Relaxed surfaces of Ga2BiSb (I-42d)

Miller indices refer to the conventional cell with roughly a = 6.3 Å, c = 12.7 Å. A slab's termination, or an adsorbate's site, needn't be the most stable one. Unless it was free, the lattice is the bulk crystal's, which may come from another functional.

A (211) slab (8 Bi, 16 Ga and 8 Sb atoms), relaxed in r2SCAN+rVV10 with the first 12 atoms held:
32
Lattice="7.5994 0 0 -0.0211 11.6175 0 0 0 24.9109" pbc="T T F"
Bi 6.319 5.806 10.619
Ga 3.758 6.653 11.015
Bi 5.059 1.657 11.297
Ga 2.498 2.538 11.608
Sb 3.779 9.125 11.975
Ga 1.27 9.938 12.258
Sb 2.519 4.976 12.653
Ga 0.011 5.754 13.02
Bi 1.26 0.826 13.331
Ga 6.298 1.673 13.726
Bi 7.578 8.294 14.009
Ga 5.017 9.176 14.32
Sb 4.864 2.62 7.203
Bi 4.068 11.344 7.621
Ga 2.897 4.036 8.194
Bi 2.932 6.765 8.337
Ga 1.688 0.068 8.767
Sb 1.074 2.553 9.321
Ga 0.501 7.393 9.312
Ga 6.119 3.301 9.457
Sb -0.013 9.952 9.874
Ga 4.965 10.784 10.202
Sb 6.224 4.188 14.656
Ga 3.662 5.062 15.061
Sb 5.023 11.609 15.329
Ga 2.592 0.897 15.817
Ga 1.721 8.779 16.052
Bi 4.069 7.49 16.281
Ga 0.186 3.061 16.452
Ga 7.104 0.671 16.807
Bi 2.776 3.376 17.026
Sb 1.478 10.841 17.633

A (100) slab (8 Bi, 16 Ga and 8 Sb atoms), relaxed in r2SCAN+rVV10:
32
Lattice="6.2135 0 0 0 12.4012 0 0 0 26.887" pbc="T T F"
Bi 0.36 11.811 7.123
Sb 2.477 9.685 7.195
Ga 4.482 10.769 8.685
Ga 5.849 5.874 8.969
Ga 1.16 1.031 9.132
Ga 1.626 8.049 9.08
Sb 6.155 3.187 10.126
Bi 3.156 6.074 10.186
Sb 3.222 0.014 10.379
Bi 5.941 9.302 10.518
Ga 4.692 1.695 11.806
Ga 1.481 4.56 11.846
Ga 1.611 10.849 11.854
Ga 4.41 7.647 12.034
Bi 6.201 0.021 13.388
Sb 6.133 6.164 13.371
Bi 3.095 3.079 13.499
Sb 3.026 9.338 13.516
Ga 1.303 7.855 14.853
Ga 4.718 4.652 15.033
Ga 4.588 10.942 15.041
Ga 1.585 1.405 15.081
Bi 2.834 6.2 16.369
Sb 0.115 3.086 16.508
Bi 0.049 9.427 16.701
Sb 3.049 12.315 16.761
Ga 4.267 2.069 17.755
Ga 4.733 7.453 17.807
Ga 2.742 9.628 17.918
Ga 1.375 4.733 18.202
Sb 5.584 5.817 19.692
Bi 3.467 3.691 19.764

A (321) slab (12 Bi, 24 Ga and 12 Sb atoms), relaxed in r2SCAN+rVV10 with the first 20 atoms held:
48
Lattice="7.5994 0 0 2.498 18.455 0 0 0 25.2884" pbc="T T F"
Sb 2.498 17.409 10.644
Ga 7.589 18.232 10.893
Sb 3.779 9.922 11.071
Ga 8.87 10.768 11.231
Bi 5.059 2.436 11.497
Ga 2.498 3.353 11.675
Bi 8.838 13.404 11.924
Ga 6.277 14.3 12.191
Sb 2.519 5.918 12.351
Ga 7.61 6.741 12.6
Sb 6.298 16.886 12.777
Ga 3.789 17.731 12.938
Bi 7.578 9.399 13.204
Ga 5.017 10.317 13.382
Bi 1.26 1.913 13.631
Ga 6.298 2.809 13.897
Sb 5.038 12.881 14.058
Ga 2.53 13.705 14.306
Sb 6.319 5.395 14.484
Ga 3.81 6.24 14.645
Sb 4.814 2.708 7.353
Bi 2.793 7.03 7.798
Ga 2.868 4.318 8.091
Bi 6.593 18.366 8.272
Sb 7.835 10.557 8.749
Ga 8.007 7.913 8.781
Ga 1.691 0.489 9.294
Sb 1.05 3.007 9.428
Ga 6.106 3.789 9.409
Bi 5.437 14.087 9.542
Ga 5.514 11.336 9.707
Bi 6.267 6.406 10.187
Ga 3.688 7.32 10.403
Ga 3.004 14.791 10.433
Bi 2.448 16.378 14.894
Ga 7.436 17.273 15.148
Bi 4.114 8.855 15.54
Ga 1.471 9.533 15.467
Sb 4.79 1.465 15.661
Ga 6.815 13.464 15.92
Ga 8.222 6.917 16.001
Ga 2.267 2.626 16.101
Sb 9.051 12.178 16.332
Ga 4.239 17.046 16.803
Bi 2.656 5.192 16.905
Ga 6.838 1.162 17.14
Bi 6.598 15.824 17.327
Sb 1.526 0.892 18.15

A (310) slab (12 Bi, 24 Ga and 12 Sb atoms), relaxed in r2SCAN+rVV10 with the first 24 atoms held:
48
Lattice="11.6175 0 0 -4.9986 10.4872 0 0 0 27.2725" pbc="T T F"
Sb 8.294 2.097 11.221
Ga 4.985 6.019 11.16
Bi -0.014 7.341 11.221
Ga 1.641 0.797 11.282
Ga 5.857 1.803 12.224
Sb 0.824 3.146 12.203
Ga -2.554 7.111 12.183
Bi 4.133 8.39 12.203
Ga 9.97 2.873 13.125
Bi 4.971 4.195 13.186
Ga 1.627 8.138 13.247
Sb -3.337 9.438 13.186
Ga 2.43 3.965 14.148
Sb 5.809 0 14.168
Bi -2.499 5.244 14.168
Ga 5.843 9.144 14.189
Ga -1.662 10.214 15.09
Bi 9.956 1.049 15.151
Ga 6.612 4.992 15.212
Sb 1.648 6.292 15.151
Ga 7.415 0.819 16.113
Bi 2.486 2.097 16.133
Sb 5.795 7.341 16.133
Ga -0.789 5.997 16.154
Bi -0.714 4.619 8.107
Sb 2.624 8.727 8.33
Ga -0.147 2.105 8.528
Ga -2.347 8.454 8.949
Sb 3.31 5.9 9.033
Bi 6.688 10.095 9.262
Ga 0.397 9.461 9.596
Ga 8.782 4.219 9.756
Bi 4.14 1.356 10.069
Sb 7.468 6.456 10.133
Ga 3.976 10.175 10.157
Ga 1.103 5.033 10.274
Ga 3.325 7.18 17.077
Ga -0.113 1.917 17.235
Sb 6.981 3.239 17.194
Bi -1.482 8.521 17.287
Ga 7.414 8.781 17.614
Ga 4.413 3.26 17.681
Ga 5.272 0.517 18.13
Sb -1.119 4.252 18.2
Bi 2.997 9.646 18.346
Ga 1.285 4.791 18.755
Sb 5.916 10.441 18.99
Bi 3.76 5.409 19.27
